Relaxed surfaces of CoNi (Pmma)

Miller indices refer to the conventional cell with roughly a = 8.0 Å, b = 2.4 Å, c = 4.3 Å. A slab's termination, or an adsorbate's site, needn't be the most stable one. Unless it was free, the lattice is the bulk crystal's, which may come from another functional.

A (100) slab (8 Co and 8 Ni atoms, net moment 21 μB), relaxed in r2SCAN with the first 8 atoms held:
16
Lattice="2.4346 0 0 0 4.35 0 0 0 28.0836" pbc="T T F"
Co 0 1.378 11.028
Ni 1.217 3.546 11.028
Co 0 0 13.037
Ni 1.217 2.175 13.037
Ni 1.217 0.804 15.046
Co 0 2.972 15.046
Co 0 0 17.055
Ni 1.217 2.175 17.055
Ni 1.217 0.781 7.039
Co 0 2.963 7.06
Co 0 0.011 9.015
Ni 1.217 2.174 9.014
Co 0 1.383 19.079
Ni 1.217 3.546 19.059
Ni 1.217 2.147 21.048
Co 0 4.337 21.009

A (001) slab (12 Co and 12 Ni atoms, net moment 31.5 μB), relaxed in r2SCAN with the first 8 atoms held:
24
Lattice="2.4346 0 0 0 8.0364 0 0 0 26.496" pbc="T T F"
Co 0 6.027 11.36
Ni 1.217 0 12.157
Ni 1.217 4.018 12.157
Co 0 2.009 12.954
Ni 1.217 6.027 13.528
Co 0 0 14.332
Co 0 4.018 14.332
Ni 1.217 2.009 15.136
Co 0 6.027 7.141
Ni 1.217 0.007 7.853
Ni 1.217 4.011 7.853
Co 0 2.009 8.553
Ni 1.217 6.027 9.222
Co 0 0.006 9.977
Co 0 4.012 9.977
Ni 1.217 2.009 10.763
Co 0 6.027 15.739
Ni 1.217 4.029 16.503
Ni 1.217 8.026 16.503
Co 0 2.009 17.294
Ni 1.217 6.027 17.933
Co 0 0.023 18.611
Co 0 3.995 18.611
Ni 1.217 2.009 19.374

A (011) slab (20 Co and 20 Ni atoms, net moment 52.7 μB), relaxed in r2SCAN:
40
Lattice="4.985 0 0 0 8.0364 0 0 0 23.8639" pbc="T T F"
Ni 0.095 6.027 7.118
Co 2.607 6.027 7.123
Ni 1.331 4.028 7.731
Ni 1.331 8.027 7.731
Co 3.819 4.031 7.775
Co 3.819 8.024 7.775
Co 0.077 2.009 8.32
Ni 2.566 2.009 8.305
Co 1.397 6.027 9.159
Ni 3.902 6.027 9.187
Ni 0.125 0.001 9.823
Co 2.606 0.005 9.806
Ni 0.125 4.017 9.823
Co 2.606 4.013 9.806
Ni 1.338 2.009 10.442
Co 3.836 2.009 10.431
Co 0.203 6.027 11.3
Ni 2.694 6.027 11.297
Co 1.418 0 11.932
Ni 3.91 0 11.932
Co 1.418 4.018 11.932
Ni 3.91 4.018 11.932
Ni 0.141 2.009 12.567
Co 2.633 2.009 12.564
Ni 1.497 6.027 13.422
Co 3.985 6.027 13.433
Ni 2.711 -0.001 14.04
Ni 2.711 4.019 14.04
Co 0.229 4.023 14.058
Co 0.229 8.031 14.058
Co 1.438 2.009 14.705
Ni 3.918 2.009 14.677
Co 2.759 6.027 15.544
Ni 0.269 6.027 15.559
Ni 1.504 0.009 16.133
Co 4.002 0.012 16.088
Ni 1.504 4.009 16.133
Co 4.002 4.006 16.088
Co 0.228 2.009 16.741
Ni 2.74 2.009 16.746

A (101) slab (12 Co and 12 Ni atoms, net moment 31.7 μB), relaxed in r2SCAN with the first 8 atoms held:
24
Lattice="2.4346 0 0 0 9.1381 0 0 0 24.0886" pbc="T T F"
Ni 1.217 6.291 10.836
Co 0 4.141 11.085
Ni 1.217 8.711 11.085
Ni 1.217 1.992 11.334
Co 0 7.323 12.742
Co 0 0.608 12.998
Ni 1.217 5.177 12.998
Co 0 3.03 13.253
Ni 1.217 4.186 7.066
Co 0 2.068 7.344
Ni 1.217 6.635 7.354
Ni 1.217 9.096 7.541
Co 0 5.251 8.897
Co 0 7.69 9.15
Ni 1.217 3.105 9.181
Co 0 0.952 9.431
Ni 1.217 8.368 14.659
Ni 1.217 1.635 14.932
Co 0 6.23 14.922
Ni 1.217 4.071 15.171
Co 0 0.234 16.548
Co 0 2.691 16.773
Ni 1.217 7.23 16.794
Co 0 5.117 17.04
